Relaxed structures from a DFT study of interstitial H near the interface of amorphous HfO2 on amorphous Al2O3

They can include metastable forms and reference structures, such as a clean host or a free molecule. Learned potentials proposed many of the starting structures, and made any amorphous part.

A periodic cell (Al52HHf40O158, net moment 1 μB), relaxed in HSE06:
251
Lattice="11 0 0 0 11 0 0 0 23.3476" pbc="T T T"
Al 3.31 7.15 0.036
O 0.758 4.51 0.148
Hf 0.046 6.547 0.241
Hf 1.199 9.501 0.346
Hf 4.699 2.265 0.423
O 2.414 0.17 0.527
O 9.675 3.069 0.509
O 3.754 5.443 0.538
O 7.153 7.278 0.566
Hf 8.176 1.832 0.796
Hf 4.524 9.985 0.975
O 10.065 8.228 1.147
Hf 8.081 8.944 1.079
O 1.739 7.603 1.172
O 4.428 7.805 1.346
O 8.598 10.98 1.47
O 7.455 4.994 1.574
O 0.997 1.941 1.675
O 6.326 9.817 1.794
O 5.056 3.728 1.949
Hf 5.338 5.788 1.867
O 4.407 1.115 1.99
O 10.18 5.632 2.005
Hf 0.077 3.771 2.149
O 0.866 9.873 2.343
O 7.059 1.75 2.606
O 3.415 9.917 2.632
Hf 2.348 0.715 2.746
O 1.629 4.414 3.068
Hf 2.896 7.981 3.07
Hf 10.659 8.348 3.147
O 8.449 9.027 3.159
Hf 8.43 5.262 3.313
O 3.895 6.258 3.329
Hf 7.395 10.884 3.363
O 9.54 3.483 3.523
O 6.597 6.455 3.489
Hf 5.297 2.618 3.661
O 1.17 7.203 3.71
O 3.487 1.815 4.125
O 9.419 6.957 4.175
O 7.092 3.958 4.324
O 1.267 0.848 4.441
O 8.97 0.56 4.476
O 4.521 4.217 4.607
Hf 2.614 5.137 4.62
Hf 7.468 7.922 4.731
O 6.365 9.74 4.716
O 3.238 8.52 4.944
Hf 8.392 2.506 5.044
O 10.762 9.156 4.979
O 6.459 1.554 5.148
Hf 10.77 0.106 5.482
O 1.903 3.502 5.578
Hf 5.724 5.545 5.635
O 7.752 6.034 5.741
O 5.768 7.574 5.862
Hf 4.652 9.273 6.018
O 4.178 0.254 6.084
Hf 2.629 1.618 6.091
O 10.071 5.093 6.137
O 1.341 6.047 6.051
Hf 10.538 7.18 6.083
O 10.282 2.071 6.175
O 8.573 8.602 6.221
O 3.821 5.847 6.472
O 1.41 0.018 6.825
O 8.117 3.174 6.9
O 4.34 2.802 6.991
Hf 0.646 4.129 7.026
Hf 5.65 1.232 7.187
O 0.923 8.203 7.316
O 9.902 10.62 7.405
O 7.73 0.819 7.508
O 6.284 4.999 7.512
Hf 8.434 5.111 7.478
Hf 7.928 9.832 7.58
Hf 2.561 6.95 7.657
O 5.887 10.112 7.675
O 1.602 2.42 7.833
O 3.707 8.689 7.834
O 9.592 6.931 7.853
Hf 9.428 1.797 8.077
O 10.073 3.804 8.415
O 1.509 5.334 8.407
Hf 0.644 9.935 8.361
Hf 4.874 4.034 8.603
O 3.874 0.786 8.672
O 5.994 2.362 8.915
O 4.12 5.895 9.301
O 10.993 0.807 9.366
O 8.383 9.235 9.371
Hf 4.281 9.924 9.418
O 8.384 5.483 9.527
Hf 2.215 1.652 9.612
O 3.188 3.508 9.681
O 2.123 10.337 9.738
O 2.239 7.307 9.929
Hf 9.423 7.332 9.863
O 10.993 8.68 9.915
O 8.877 2.181 9.987
O 5.782 8.461 10.014
Hf 2.2 5.231 10.293
O 5.848 10.948 10.421
Hf 9.587 4.058 10.515
O 0.785 3.808 10.564
O 5.615 3.991 10.773
Hf 5.579 1.9 10.861
Hf 4.528 7.142 10.866
O 10.512 6.053 11.012
Hf 7.241 9.605 11.066
O 3.629 8.958 11.231
Hf 10.187 0.851 11.29
O 3.702 1.496 11.25
Hf 1.516 8.89 11.349
O 8.367 7.87 11.493
O 1.274 1.457 11.578
O 8.241 0.275 11.756
O 8.244 4.434 12.03
Al 6.518 4.76 12.028
O 3.208 5.958 12.015
O 6.137 6.5 12.008
O 10.158 2.707 12.106
O 10.976 10.118 12.099
Al 0.859 3.182 12.225
Al 2.724 1.218 12.729
O 6.454 2.076 12.679
Al 10.739 6.272 12.767
O 1.109 7.447 12.826
Al 7.476 7.324 12.971
O 6.829 9.09 12.996
O 0.626 4.773 13.107
O 2.113 10.468 13.208
Al 8.105 1.332 13.31
O 2.221 2.911 13.359
O 9.061 6.329 13.556
Al 2.734 6.618 13.635
O 4.223 0.659 13.661
O 9.81 0.735 13.666
O 6.577 4.621 13.822
Al 8.361 4.545 13.949
Al 0.323 10.672 13.865
O 3.521 8.212 14.009
Al 5.612 1.554 14.179
O 8.614 2.81 14.276
Al 3.552 10.031 14.259
O 7.006 0.478 14.508
O 4.357 5.901 14.49
Al 1.499 4.081 14.674
O 6.744 7.309 14.737
Al 6.825 9.715 14.658
O 0.843 1.2 14.882
Al 10.198 2.112 14.899
Al 4.887 7.56 15.028
Al 5.387 4.649 15.094
O 1.927 5.833 15.072
O 10.805 9.635 15.205
O 5.214 2.852 15.326
O 10.809 3.802 15.339
O 5.166 9.524 15.285
O 8.211 9.177 15.616
O 8.4 5.2 15.785
O 3.028 10.79 15.779
Al 8.198 7.295 15.88
Al 2.167 1.337 16.038
O 2.381 3.196 15.985
O 9.969 7.073 16.195
O 9.614 1.205 16.304
Al 9.317 10.409 16.34
Al 10.21 5.166 16.427
Al 0.041 8.452 16.497
O 4.365 7.399 16.699
Al 2.192 6.233 16.811
O 5.833 4.86 16.866
Al 4.343 10.297 16.97
Al 5.485 2.505 17.093
O 1.61 7.912 17.147
O 5.241 0.808 17.165
O 7.235 2.847 17.347
Al 7.629 4.654 17.326
O 0.672 5.49 17.363
O 7.374 7.163 17.49
Al 8.492 1.647 17.554
O 10.345 9.7 17.624
O 8.005 10.968 17.61
O 2.432 1.551 17.742
Al 2.506 3.386 17.778
Al 5.651 7.671 17.829
O 9.545 4.353 17.917
O 3.159 5.203 17.881
O 5.579 9.403 18.021
O 2.991 10.05 18.201
O 4.374 3.205 18.374
Al 4.87 5.02 18.429
H 4.665 0.87 18.718
Al 2.128 8.649 18.682
Al 6.959 10.204 18.75
O 1.147 3.547 18.958
O 9.12 2.039 19.122
Al 0.121 5.05 19.05
O 7.604 5.112 19.067
Al 2.753 0.512 19.248
O 5.33 6.604 19.17
Al 10.718 10.375 19.227
Al 8.025 6.931 19.276
O 9.751 6.813 19.497
O 7.7 8.812 19.53
O 0.889 0.611 19.564
Al 8.801 3.819 19.575
O 0.672 8.962 19.65
O 1.121 6.233 19.975
O 3.051 7.905 19.954
O 6.729 0.395 20.108
Al 1.012 2.287 20.191
O 5.344 4.443 20.243
O 2.756 2.004 20.286
Al 3.98 3.218 20.372
Al 0.012 7.538 20.449
O 9.463 10.777 20.374
Al 8.274 1.274 20.53
O 10.238 4.214 20.544
O 3.717 10.605 20.62
O 7.819 3.025 20.843
Al 2.689 6.303 20.792
Al 5.721 6.084 20.974
O 7.278 6.951 21.006
O 2.994 4.535 21.129
Al 5.261 0.29 21.228
Al 7.258 8.686 21.236
Al 3.973 8.864 21.163
O 5.066 2.245 21.41
O 5.668 9.351 21.503
Al 6.38 3.482 21.635
O 4.325 6.96 21.722
O 0.489 2.416 21.904
Al 9.558 10.627 22.119
O 0.063 8.07 22.155
O 8.508 1.019 22.3
Al 10.378 3.865 22.35
O 6.386 5.087 22.398
O 1.944 6.347 22.438
O 8.398 9.32 22.429
O 9.444 5.529 22.722
O 3.132 8.952 22.811
Al 2.512 4.562 22.899
O 0.086 10.944 22.879
O 5.174 0.377 23.013
O 2.834 2.802 23.233
Al 1.355 1.563 23.28
O 6.625 2.713 23.29
Al 7.771 5.733 23.309

A periodic cell (Al52HHf40O158, charge -1), relaxed in HSE06:
251
Lattice="11 0 0 0 11 0 0 0 23.3476" pbc="T T T"
Al 3.296 7.147 0.042
O 0.752 4.511 0.152
Hf 0.034 6.546 0.246
Hf 1.184 9.505 0.349
Hf 4.702 2.287 0.432
O 2.404 0.172 0.523
O 9.676 3.065 0.51
O 3.744 5.442 0.541
O 7.14 7.291 0.56
Hf 8.172 1.832 0.793
Hf 4.518 9.994 0.965
Hf 8.071 8.956 1.084
O 1.719 7.599 1.181
O 10.045 8.223 1.153
O 4.421 7.803 1.349
O 8.594 10.982 1.47
O 7.45 5.005 1.56
O 1.002 1.943 1.682
O 6.314 9.826 1.802
Hf 5.333 5.797 1.87
O 4.393 1.124 1.987
O 5.056 3.736 1.965
O 10.174 5.626 2.006
Hf 0.079 3.77 2.152
O 0.85 9.877 2.342
O 7.044 1.745 2.59
O 3.403 9.917 2.616
Hf 2.358 0.723 2.753
O 1.621 4.412 3.085
Hf 2.889 7.981 3.071
Hf 10.649 8.354 3.146
O 8.441 9.029 3.163
Hf 8.423 5.253 3.302
O 3.884 6.253 3.325
Hf 7.392 10.892 3.382
O 9.54 3.474 3.514
O 6.598 6.452 3.485
Hf 5.311 2.618 3.676
O 1.161 7.215 3.721
O 3.506 1.81 4.139
O 9.41 6.947 4.169
O 7.102 3.946 4.322
O 8.988 0.56 4.467
O 1.288 0.845 4.451
O 4.534 4.216 4.628
Hf 2.627 5.13 4.635
Hf 7.465 7.91 4.732
O 6.373 9.731 4.727
O 3.248 8.543 4.93
O 10.757 9.156 4.975
O 6.488 1.529 5.129
Hf 8.405 2.5 5.052
Hf 10.788 0.101 5.485
O 1.936 3.488 5.593
Hf 5.716 5.537 5.683
O 7.744 6.026 5.756
O 5.776 7.572 5.875
O 1.33 6.029 6.046
Hf 4.657 9.269 6.031
O 4.21 0.252 6.086
Hf 2.658 1.605 6.123
O 10.068 5.062 6.119
Hf 10.541 7.16 6.065
O 10.294 2.065 6.177
O 8.585 8.584 6.214
O 3.809 5.895 6.44
O 1.426 0.003 6.827
O 8.112 3.154 6.909
O 4.388 2.795 7.032
Hf 0.653 4.11 7.021
Hf 5.666 1.213 7.238
O 0.918 8.198 7.304
O 9.918 10.609 7.399
O 7.749 0.802 7.512
O 6.281 4.977 7.543
Hf 8.441 5.09 7.477
Hf 7.942 9.814 7.572
Hf 2.546 6.957 7.661
O 5.905 10.094 7.686
O 1.611 2.403 7.841
O 9.609 6.902 7.834
O 3.708 8.687 7.83
Hf 9.45 1.772 8.086
O 10.087 3.784 8.404
O 1.523 5.314 8.395
Hf 0.656 9.93 8.377
O 3.862 0.756 8.647
Hf 4.935 3.968 8.701
O 6.015 2.277 8.999
O 4.159 5.846 9.329
O 10.997 0.783 9.375
O 8.415 9.208 9.351
Hf 4.283 9.912 9.436
O 8.406 5.461 9.517
Hf 2.227 1.644 9.635
O 3.202 3.489 9.691
Hf 9.462 7.305 9.845
O 2.132 10.329 9.752
O 2.271 7.295 9.881
O 0.022 8.661 9.919
O 8.907 2.168 9.988
O 5.794 8.443 9.995
Hf 2.215 5.221 10.283
O 0.823 3.764 10.542
Hf 9.621 4.039 10.505
O 5.837 10.903 10.454
O 5.638 3.928 10.816
Hf 4.548 7.123 10.86
Hf 5.628 1.837 11.01
O 10.566 6.014 10.972
Hf 7.269 9.573 11.045
O 3.639 8.936 11.237
Hf 10.177 0.855 11.32
O 3.721 1.46 11.262
Hf 1.529 8.899 11.375
O 8.404 7.813 11.456
O 1.294 1.435 11.588
O 8.219 0.285 11.729
O 8.273 4.403 12.002
Al 6.555 4.747 12.025
O 3.201 5.964 11.997
O 6.167 6.484 11.963
O 10.192 2.72 12.107
O 10.979 10.109 12.097
Al 0.898 3.163 12.216
Al 10.765 6.244 12.733
Al 2.757 1.2 12.762
O 6.414 2.019 12.824
O 1.095 7.438 12.796
Al 7.518 7.278 12.957
O 6.94 9.044 12.954
O 0.677 4.767 13.08
O 2.11 10.461 13.235
Al 8.053 1.317 13.338
O 2.235 2.893 13.367
O 9.115 6.287 13.526
O 9.813 0.744 13.628
Al 2.73 6.614 13.628
O 4.204 0.653 13.728
O 6.653 4.707 13.801
Al 8.411 4.538 13.94
Al 0.326 10.672 13.864
O 3.396 8.212 14.049
O 8.617 2.806 14.276
Al 3.556 10.019 14.338
O 4.386 5.963 14.409
O 7.094 0.391 14.529
Al 5.567 1.401 14.551
Al 6.865 9.643 14.62
Al 1.513 4.074 14.665
O 6.789 7.292 14.718
O 0.824 1.203 14.879
Al 10.192 2.113 14.882
Al 5.439 4.756 15.045
Al 4.855 7.616 14.996
O 1.955 5.814 15.069
O 5.197 9.43 15.078
O 10.792 9.645 15.202
O 5.202 3.032 15.253
O 10.805 3.817 15.312
O 8.227 9.154 15.642
O 8.421 5.207 15.796
Al 8.193 7.304 15.904
O 3.002 10.779 15.855
Al 2.142 1.338 16.032
O 2.365 3.19 15.985
O 9.97 7.079 16.21
O 9.597 1.213 16.295
Al 9.291 10.42 16.339
O 5.289 0.936 16.422
Al 10.225 5.18 16.423
Al 0.032 8.471 16.498
O 4.345 7.354 16.674
Al 2.228 6.251 16.801
O 5.853 4.919 16.853
Al 5.463 2.583 16.988
O 1.582 7.901 17.162
Al 4.253 10.687 17.236
O 7.218 2.865 17.325
Al 7.623 4.66 17.311
O 0.7 5.478 17.349
Al 8.469 1.662 17.537
O 7.335 7.227 17.492
O 10.335 9.73 17.625
O 7.97 10.992 17.618
O 2.413 1.551 17.735
Al 2.518 3.385 17.767
Al 5.598 7.762 17.797
O 9.574 4.37 17.932
O 3.162 5.211 17.904
O 5.532 9.524 17.955
O 4.396 3.207 18.328
O 2.862 10.049 18.26
Al 4.886 5.067 18.401
H 4.492 0.702 18.669
Al 2.064 8.631 18.708
Al 6.932 10.226 18.761
O 1.167 3.544 18.964
Al 0.138 5.024 19.026
O 7.596 5.125 19.045
O 9.086 2.06 19.109
O 5.335 6.668 19.157
Al 10.723 10.401 19.228
Al 2.8 0.524 19.274
Al 7.962 6.954 19.264
O 9.681 6.859 19.515
O 7.619 8.826 19.543
O 0.89 0.628 19.598
Al 8.8 3.842 19.57
O 0.617 8.959 19.677
O 1.077 6.239 19.977
O 3.015 7.906 19.974
O 6.708 0.412 20.123
Al 1.031 2.291 20.201
O 5.332 4.479 20.212
O 2.776 2.025 20.286
Al 3.989 3.245 20.349
O 9.443 10.793 20.361
Al 8.258 1.291 20.523
O 10.242 4.213 20.544
Al 10.954 7.536 20.459
O 3.687 10.607 20.69
O 7.82 3.051 20.849
Al 2.653 6.306 20.79
Al 5.692 6.108 20.966
O 7.257 6.956 21.023
O 2.987 4.545 21.129
Al 5.24 0.303 21.237
Al 3.942 8.872 21.182
Al 7.226 8.69 21.257
O 5.063 2.276 21.409
O 5.642 9.355 21.545
Al 6.377 3.498 21.638
O 4.304 6.97 21.729
O 0.498 2.423 21.913
Al 9.545 10.635 22.105
O 0.041 8.063 22.169
O 8.499 1.03 22.294
Al 10.373 3.865 22.35
O 6.354 5.099 22.395
O 1.928 6.347 22.443
O 8.385 9.331 22.429
O 9.43 5.526 22.722
O 3.11 8.947 22.832
Al 2.505 4.564 22.898
O 0.069 10.941 22.878
O 5.181 0.404 23.023
O 2.835 2.809 23.241
Al 1.36 1.569 23.285
O 6.628 2.732 23.291
Al 7.752 5.748 23.291

A periodic cell (Al104HHf80O316, charge +1), relaxed in HSE06:
501
Lattice="11 11 0 -11 11 0 0 0 23.3476" pbc="T T T"
Al 3.332 7.18 0.005
Al 3.328 18.159 0.018
O 0.774 4.537 0.141
O 0.773 15.504 0.143
Hf 0.059 6.571 0.245
Hf 0.064 17.549 0.246
Hf 1.223 9.525 0.326
Hf 1.215 20.506 0.35
Hf -6.307 13.292 0.439
O -1.307 3.088 0.505
O 3.769 5.465 0.511
O 7.209 7.309 0.533
O -8.567 11.179 0.531
O 2.434 11.187 0.509
Hf 4.72 13.291 0.451
O -1.3 14.051 0.492
O 3.782 16.45 0.523
O -3.862 7.254 0.605
Hf -2.824 12.842 0.811
Hf 8.187 12.86 0.81
Hf -6.471 9.994 0.967
Hf 4.557 9.983 0.972
O 1.773 7.637 1.137
Hf -2.929 8.936 1.081
Hf 8.116 8.966 1.093
O -0.944 8.222 1.153
O 1.77 18.61 1.154
O -0.898 19.242 1.156
O -6.56 7.821 1.328
O 4.449 7.819 1.321
O -2.399 10.981 1.465
O 8.616 11.006 1.474
O -3.525 4.971 1.575
O -3.536 16.012 1.566
O 1.015 1.952 1.676
O 1.024 12.952 1.679
O -4.672 9.827 1.792
O 6.349 9.823 1.807
Hf -5.638 5.816 1.863
Hf 5.339 5.793 1.863
O -0.809 5.635 2
O -6.59 12.145 2.006
O 4.415 12.136 2.003
O -5.949 14.749 1.963
O 5.073 14.746 1.957
O -0.811 16.633 1.995
Hf 0.092 3.782 2.151
Hf 0.085 14.775 2.15
O 0.874 9.886 2.324
O 0.896 20.874 2.35
O -7.561 9.93 2.631
O 3.428 9.924 2.61
O -3.934 12.757 2.619
O 7.061 12.762 2.605
Hf -8.642 11.722 2.755
Hf 2.364 11.722 2.751
O 1.641 4.423 3.07
Hf 2.903 7.99 3.054
Hf -0.341 8.376 3.15
O 1.636 15.422 3.064
Hf 2.91 18.994 3.062
O -2.552 9.033 3.161
O 8.47 9.045 3.17
Hf -0.325 19.359 3.162
Hf -2.556 5.266 3.312
O 3.898 6.265 3.315
Hf -2.566 16.27 3.308
O 3.91 17.271 3.319
Hf -3.6 10.887 3.367
Hf 7.404 10.901 3.376
O -1.445 3.488 3.523
O -4.384 6.461 3.486
O -1.457 14.486 3.514
O -4.391 17.471 3.477
O 1.172 7.221 3.674
Hf -5.703 13.624 3.672
Hf 5.305 13.632 3.672
O 1.187 18.203 3.691
O -7.51 12.823 4.14
O 3.494 12.826 4.131
O -1.574 6.963 4.177
O -1.572 17.96 4.173
O -3.894 3.969 4.333
O -3.902 14.971 4.322
O -9.729 11.856 4.447
O 1.276 11.851 4.441
O -2.028 11.568 4.479
O 8.981 11.575 4.483
Hf 2.62 5.145 4.627
O -6.475 15.226 4.618
O 4.526 15.23 4.611
Hf 2.617 16.153 4.617
Hf -3.529 7.927 4.736
Hf 7.472 7.929 4.729
O -4.627 9.748 4.725
O 6.378 9.75 4.725
O -7.761 8.533 4.938
O 3.241 8.538 4.925
O -0.235 9.169 4.982
Hf -2.608 13.515 5.044
O -0.223 20.163 4.989
O 6.471 12.558 5.145
Hf 8.405 13.519 5.055
O -4.542 12.568 5.158
Hf -0.226 11.118 5.485
Hf 10.777 11.114 5.491
O 1.908 3.511 5.587
Hf -5.275 5.553 5.646
O 1.91 14.514 5.577
Hf -5.276 16.553 5.648
O -3.249 6.049 5.761
O -3.25 17.046 5.751
O -5.235 7.581 5.855
O 5.77 7.583 5.856
O 1.327 6.055 6.043
Hf -6.35 9.279 6.021
Hf 4.649 9.276 6.017
O 1.331 17.055 6.044
O -0.94 5.089 6.144
Hf -0.483 7.18 6.09
O -6.818 11.26 6.09
O 4.185 11.259 6.078
Hf -8.367 12.625 6.102
Hf 2.635 12.627 6.091
O -0.939 16.093 6.14
Hf -0.478 18.183 6.093
O -0.71 2.084 6.191
O -2.419 8.603 6.226
O 8.585 8.602 6.22
O -0.716 13.084 6.178
O 3.814 5.875 6.46
O 3.816 16.864 6.463
O -9.587 11.022 6.835
O 1.412 11.023 6.829
O -2.887 3.173 6.915
O -2.889 14.175 6.904
Hf 0.638 4.125 7.028
O -6.657 13.807 7.01
O 4.345 13.803 6.995
Hf 0.639 15.129 7.018
Hf -5.349 12.235 7.196
Hf 5.653 12.23 7.187
O 0.91 8.204 7.315
O 0.911 19.203 7.323
O -1.101 10.627 7.405
O 9.901 10.625 7.411
O -4.723 4.998 7.521
Hf -2.573 5.11 7.493
O -3.273 11.82 7.519
O 7.729 11.817 7.515
O -4.724 16.001 7.521
Hf -2.573 16.109 7.486
Hf -3.073 9.833 7.585
Hf 7.928 9.831 7.577
Hf 2.545 6.953 7.651
O -5.114 10.11 7.682
O 5.886 10.108 7.677
Hf 2.55 17.954 7.652
O 1.602 2.423 7.842
O -7.298 8.689 7.832
O 3.7 8.688 7.829
O 1.599 13.423 7.828
O -1.415 6.925 7.866
O -1.417 17.926 7.862
Hf -1.577 1.801 8.09
Hf -1.576 12.803 8.08
O -0.932 3.807 8.432
O 1.512 5.33 8.405
Hf 0.638 9.937 8.358
O -0.932 14.807 8.422
O 1.505 16.333 8.4
Hf 0.642 20.937 8.366
Hf -6.121 15.029 8.629
Hf 4.872 15.028 8.615
O -7.127 11.78 8.677
O 3.871 11.777 8.662
O -5.003 13.356 8.935
O 5.994 13.356 8.922
O 4.124 5.892 9.318
O 4.121 16.889 9.308
O -0.007 0.808 9.375
O -2.62 9.236 9.378
O 8.382 9.232 9.369
Hf -6.721 9.916 9.42
Hf 4.279 9.916 9.414
O -0.009 11.808 9.367
O -2.625 5.479 9.543
O -2.624 16.477 9.538
Hf -8.78 12.648 9.614
Hf 2.213 12.644 9.598
O 3.182 3.508 9.689
O -8.879 10.333 9.745
O 2.12 10.33 9.738
O 3.175 14.505 9.673
Hf -1.585 7.331 9.873
O 2.226 7.303 9.929
O -0.014 8.679 9.914
Hf -1.579 18.33 9.867
O 2.232 18.302 9.926
O -0.012 19.681 9.921
O -2.126 2.181 10.003
O -5.218 8.449 10.023
O 5.782 8.453 10.022
O -2.126 13.179 9.995
Hf 2.198 5.231 10.295
Hf 2.195 16.228 10.285
O -5.158 10.938 10.429
O 5.849 10.938 10.418
Hf -1.427 4.06 10.535
Hf -1.423 15.058 10.524
O 0.773 3.823 10.582
O 0.771 14.818 10.572
O -5.389 14.981 10.795
O 5.599 14.975 10.79
Hf -6.471 7.132 10.872
Hf 4.533 7.136 10.879
Hf -5.41 12.889 10.878
Hf 5.587 12.888 10.861
O -0.508 6.059 11.037
O -0.502 17.053 11.025
Hf -3.764 9.601 11.073
Hf 7.244 9.602 11.062
O -7.373 8.948 11.233
O 3.625 8.952 11.232
O 3.702 12.494 11.228
Hf -0.803 0.849 11.296
Hf 1.512 8.878 11.336
Hf -0.816 11.848 11.289
O -7.293 12.5 11.254
Hf 1.515 19.884 11.345
O -2.646 7.865 11.501
O -2.639 18.867 11.493
O 1.279 1.462 11.586
O 1.273 12.459 11.571
O -2.762 11.273 11.767
O 8.253 11.263 11.768
O 3.202 5.965 12.029
O -4.878 6.475 12.037
O 6.132 6.488 12.035
O 3.2 16.946 12.013
O -0.843 2.702 12.125
O -2.782 4.425 12.059
Al -4.514 4.731 12.064
O -0.019 10.117 12.099
O -0.846 13.696 12.116
O -2.764 15.435 12.056
Al -4.494 15.744 12.06
O -0.011 21.121 12.11
Al 0.86 3.185 12.236
Al 0.855 14.179 12.225
Al -8.267 12.217 12.734
Al 2.726 12.216 12.703
O -4.537 13.083 12.7
O 6.473 13.063 12.679
Al -0.272 6.273 12.789
O 1.105 7.452 12.843
Al -0.269 17.271 12.776
O 1.104 18.443 12.828
Al -3.536 7.316 12.974
O -4.191 9.079 12.999
O 6.827 9.086 12.994
Al -3.521 18.321 12.97
O 0.625 4.778 13.123
O 0.614 15.768 13.117
O -8.876 10.468 13.229
O 2.121 10.473 13.215
Al -2.89 12.327 13.324
Al 8.124 12.324 13.318
O 2.224 2.912 13.372
O 2.225 13.907 13.357
O -1.961 6.321 13.576
Al 2.724 6.631 13.645
O -6.757 11.649 13.649
O 4.247 11.658 13.612
O -1.948 17.34 13.573
Al 2.717 17.611 13.622
O -1.193 11.721 13.684
O 9.817 11.726 13.689
O -4.471 4.53 13.86
Al -10.662 10.673 13.875
Al 0.323 10.66 13.86
O -4.439 15.595 13.858
Al -2.671 4.524 13.969
O -7.469 8.187 14.002
O 3.556 8.219 14.013
Al -2.648 15.537 13.967
Al 3.58 10.044 14.231
Al 5.633 12.537 14.163
Al -5.383 12.554 14.191
O -2.386 2.796 14.298
Al -7.428 10.022 14.267
O -2.376 13.805 14.294
O 4.347 5.886 14.527
O -3.994 11.472 14.525
O 7.02 11.469 14.526
O 4.345 16.834 14.51
Al 1.494 4.094 14.68
O -4.278 7.276 14.733
O 6.75 7.322 14.747
Al -4.193 9.707 14.656
Al 6.856 9.697 14.652
Al 1.504 15.093 14.664
O 0.85 1.204 14.897
Al -0.794 2.11 14.912
O 0.852 12.192 14.87
Al -0.794 13.102 14.908
Al -6.123 7.507 15.018
Al 4.903 7.536 15.026
O 1.912 5.856 15.088
Al -5.632 15.618 15.134
Al 5.35 15.566 15.148
O 1.919 16.844 15.064
O -0.188 9.624 15.207
O -0.182 20.645 15.222
O -0.192 3.802 15.349
O -5.841 9.503 15.298
O 5.199 9.574 15.295
O 5.22 13.713 15.444
O -5.806 13.809 15.387
O -0.162 14.781 15.361
O -2.797 9.154 15.588
O 8.238 9.17 15.616
O -2.632 5.171 15.797
O -7.931 10.83 15.779
O 3.116 10.845 15.759
O -2.576 16.198 15.79
Al -2.825 7.274 15.87
Al -2.772 18.28 15.872
O 2.378 3.216 15.994
Al -8.817 12.359 16.036
Al 2.204 12.36 15.964
O 2.433 14.204 15.962
O -1.053 7.044 16.186
O -1.005 18.065 16.203
Al -1.708 10.396 16.316
Al 9.324 10.419 16.336
O -1.37 12.192 16.317
O 9.628 12.214 16.328
Al -0.814 5.15 16.431
Al -0.756 16.162 16.436
Al 0.014 8.424 16.488
Al 0.042 19.458 16.507
O -6.696 7.347 16.683
O 4.382 7.498 16.701
Al 2.159 6.241 16.831
Al 2.253 17.274 16.79
Al 4.381 10.175 16.94
O 5.821 15.831 16.896
O -5.155 15.93 16.87
Al -6.66 10.312 16.994
O 1.581 7.921 17.182
Al -5.521 13.405 17.151
Al 5.44 13.378 17.228
O 1.61 18.926 17.153
Al -3.393 4.623 17.348
O -3.782 13.857 17.301
Al -3.372 15.654 17.319
O 0.647 5.491 17.374
O -5.71 11.734 17.363
O 7.18 13.787 17.435
O 0.728 16.477 17.352
O -3.656 7.168 17.479
Al -2.537 12.645 17.528
O -3.578 18.162 17.497
O -0.722 9.641 17.609
O -3.01 10.962 17.581
O 7.971 10.994 17.594
Al 8.519 12.659 17.585
O -0.672 20.705 17.637
O 4.87 11.786 17.712
O 2.295 12.54 17.711
O -8.515 12.565 17.742
Al 2.48 14.458 17.747
Al 2.533 3.401 17.782
Al -5.392 7.629 17.809
Al 5.7 7.655 17.818
O -1.484 4.324 17.905
O 3.172 5.222 17.871
O -1.414 15.362 17.932
O 3.18 16.204 17.861
O -5.487 9.342 18.028
O 5.663 9.389 18.005
O 3.005 10.047 18.15
O -8.045 10.075 18.194
Al 4.887 5.023 18.43
H 1.098 12.081 18.409
O -6.609 14.209 18.387
O 4.307 14.182 18.418
Al 4.864 15.995 18.451
Al 2.102 8.706 18.702
Al -4.152 10.271 18.689
Al 2.127 19.656 18.684
Al 7.011 10.192 18.788
O 1.172 3.567 18.963
Al 3.379 11.597 18.966
O 1.209 14.589 18.989
Al 0.133 16.077 19.048
O -1.826 2.055 19.14
O -3.385 5.139 19.078
Al 0.157 5.071 19.069
O -1.994 13.059 19.111
O -3.379 16.105 19.061
O -5.696 6.583 19.164
O 5.342 6.615 19.167
Al -0.428 10.368 19.18
Al -8.293 11.518 19.238
O 0.517 11.867 19.218
Al -0.277 21.383 19.231
Al -2.981 6.989 19.254
Al -2.936 17.92 19.277
O -1.254 6.904 19.496
O -3.336 8.892 19.491
O -1.209 17.789 19.5
Al -2.18 3.849 19.582
O 7.756 8.807 19.566
O -10.114 11.636 19.555
Al -2.186 14.822 19.585
O 0.664 9.087 19.683
O 0.677 19.976 19.659
O 1.135 6.312 19.943
O 3.053 7.979 19.963
O 1.155 17.252 19.963
O 3.064 18.931 19.952
O -4.309 11.439 20.092
O 6.808 11.41 20.12
Al 1.029 2.309 20.195
O 2.798 12.866 20.171
Al 1.066 13.316 20.188
O 5.336 15.429 20.246
O -5.638 15.455 20.247
O -8.221 13.01 20.266
Al 0.017 7.607 20.45
O 4.031 10.635 20.419
O -1.557 10.808 20.416
O 9.493 10.798 20.391
Al -7.01 14.242 20.383
Al 3.959 14.192 20.393
O -0.738 4.266 20.539
O -7.216 10.656 20.531
Al -2.762 12.295 20.545
Al 8.333 12.3 20.545
O -0.726 15.194 20.539
Al 0.04 18.542 20.458
Al 2.705 6.353 20.776
O 7.85 14.043 20.847
Al 2.717 17.308 20.788
O -3.138 14.066 20.913
Al -5.257 6.091 20.956
Al 5.743 6.089 20.971
O -3.735 7.008 20.968
O -3.684 17.929 21.001
O 2.992 4.567 21.101
Al -7.013 8.903 21.138
Al 4.067 8.897 21.129
O 2.97 15.5 21.12
Al -3.747 8.741 21.197
Al 7.326 8.655 21.28
Al -5.721 11.323 21.252
Al 5.423 11.294 21.292
O 5.091 13.233 21.389
O -5.923 13.27 21.419
O -5.333 9.386 21.532
O 5.755 9.345 21.599
Al 6.394 14.491 21.622
O -6.665 6.952 21.703
O 4.35 6.986 21.69
Al -4.606 14.501 21.665
O 0.497 2.438 21.898
O 0.548 13.399 21.884
Al 9.588 10.653 22.137
O 0.083 8.106 22.161
Al -1.466 10.642 22.16
O 0.087 19.073 22.161
O -2.546 12.012 22.319
O 8.528 12.036 22.316
Al -0.607 14.863 22.344
Al -0.605 3.894 22.354
O -4.569 5.102 22.365
O 1.959 6.376 22.416
O -2.61 9.312 22.433
O 8.466 9.327 22.444
O -4.617 16.109 22.415
O 1.963 17.341 22.43
O -1.541 5.553 22.72
O -1.534 16.528 22.714
O -7.858 8.971 22.779
O 3.177 9.002 22.755
Al 2.52 4.589 22.88
O -10.88 10.97 22.882
O 0.083 10.961 22.879
Al 2.525 15.57 22.904
O -5.834 11.408 23.025
O 5.222 11.402 23.045
O -8.163 13.824 23.213
O 2.862 13.808 23.219
Al 1.363 1.571 23.282
Al -3.211 5.727 23.324
Al 1.38 12.577 23.293
O -4.38 13.734 23.318
O 6.637 13.73 23.279
Al -3.209 16.746 23.303
